Relaxed crystal structures

WGa2Ge (P42/mnm), relaxed in PBE:
{"group": "P4_2/mnm", "cell": {"a": 6.485, "c": 7.53}, "sites": [["W", "4f", 0.1439, 0.1439, 0], ["Ge", "4c", 0, 0.5, 0], ["Ga", "8j", 0.3292, 0.3292, 0.2594]]}

MgOsGa2 (P42/mnm), relaxed in PBE:
{"group": "P4_2/mnm", "cell": {"a": 6.956, "c": 6.158}, "sites": [["Os", "4f", 0.145, 0.145, 0], ["Mg", "4c", 0, 0.5, 0], ["Ga", "8j", 0.341, 0.341, 0.2534]]}

ReGaAl2 (P42/mnm), relaxed in r2SCAN:
{"group": "P4_2/mnm", "cell": {"a": 6.457, "c": 7.047}, "sites": [["Re", "4f", 0.1425, 0.1425, 0], ["Ga", "4c", 0, 0.5, 0], ["Al", "8j", 0.3321, 0.3321, 0.2586]]}

MgIrGa2 (P42/mnm), relaxed in PBE:
{"group": "P4_2/mnm", "cell": {"a": 6.897, "c": 6.263}, "sites": [["Ir", "4f", 0.1507, 0.1507, 0], ["Mg", "4c", 0, 0.5, 0], ["Ga", "8j", 0.3413, 0.3413, 0.2645]]}

MgIrAl2 (P42/mnm), relaxed in PBE:
{"group": "P4_2/mnm", "cell": {"a": 6.912, "c": 6.115}, "sites": [["Ir", "4f", 0.1516, 0.1516, 0], ["Mg", "4c", 0, 0.5, 0], ["Al", "8j", 0.3467, 0.3467, 0.2608]]}

MgRhAl2 (P42/mnm), relaxed in PBE:
{"group": "P4_2/mnm", "cell": {"a": 6.907, "c": 6.038}, "sites": [["Rh", "4f", 0.15, 0.15, 0], ["Mg", "4c", 0, 0.5, 0], ["Al", "8j", 0.3492, 0.3492, 0.2552]]}

MgIrAl2 (P42/mnm), relaxed in r2SCAN:
{"group": "P4_2/mnm", "cell": {"a": 6.866, "c": 6.082}, "sites": [["Ir", "4f", 0.1522, 0.1522, 0], ["Mg", "4c", 0, 0.5, 0], ["Al", "8j", 0.3466, 0.3466, 0.2621]]}
